Relaxed crystal structures

Mn4AsP3 (Pm), relaxed in r2SCAN:
{"group": "Pm", "cell": {"a": 5.458, "b": 3.407, "c": 6.041, "beta": 89.75}, "sites": [["Mn", "1a", 0, 0, 0], ["Mn", "1a", 0.4927, 0, 0.9267], ["Mn", "1b", 0.01, 0.5, 0.401], ["Mn", "1b", 0.493, 0.5, 0.4907], ["As", "1a", 0.7987, 0, 0.6229], ["P", "1a", 0.2906, 0, 0.2864], ["P", "1b", 0.2085, 0.5, 0.7913], ["P", "1b", 0.711, 0.5, 0.1253]]}

Mn2Pd4As (I4/mmm), relaxed in r2SCAN:
{"group": "I4/mmm", "cell": {"a": 3.981, "c": 13.817}, "sites": [["As", "2a", 0, 0, 0], ["Pd", "8g", 0, 0.5, 0.1136], ["Mn", "4e", 0, 0, 0.2524]]}

MnNiAs2 (P-3m1), relaxed in r2SCAN:
{"group": "P-3m1", "cell": {"a": 3.648, "c": 5.347}, "sites": [["Mn", "1a", 0, 0, 0], ["Ni", "1b", 0, 0, 0.5], ["As", "2d", "1/3", "2/3", 0.2736]]}

MnPdAs2 (P-3m1), relaxed in r2SCAN:
{"group": "P-3m1", "cell": {"a": 3.774, "c": 5.581}, "sites": [["Mn", "1a", 0, 0, 0], ["Pd", "1b", 0, 0, 0.5], ["As", "2d", "1/3", "2/3", 0.2462]]}

MnNiAs2 (P-3m1), relaxed in PBE:
{"group": "P-3m1", "cell": {"a": 3.586, "c": 5.397}, "sites": [["Mn", "1a", 0, 0, 0], ["Ni", "1b", 0, 0, 0.5], ["As", "2d", "1/3", "2/3", 0.2628]]}

MnNiSbAs (P3m1), relaxed in r2SCAN:
{"group": "P3m1", "cell": {"a": 3.849, "c": 5.443}, "sites": [["Mn", "1a", 0, 0, 0], ["Ni", "1a", 0, 0, 0.4691], ["As", "1b", "1/3", "2/3", 0.2609], ["Sb", "1c", "2/3", "1/3", 0.7041]]}

MnNiAsP (P3m1), relaxed in r2SCAN:
{"group": "P3m1", "cell": {"a": 3.483, "c": 5.366}, "sites": [["Mn", "1a", 0, 0, 0], ["Ni", "1a", 0, 0, 0.5232], ["As", "1b", "1/3", "2/3", 0.2783], ["P", "1c", "2/3", "1/3", 0.7406]]}

MnCuAs2 (P-3m1), relaxed in r2SCAN:
{"group": "P-3m1", "cell": {"a": 3.734, "c": 5.381}, "sites": [["Mn", "1a", 0, 0, 0], ["Cu", "1b", 0, 0, 0.5], ["As", "2d", "1/3", "2/3", 0.2452]]}
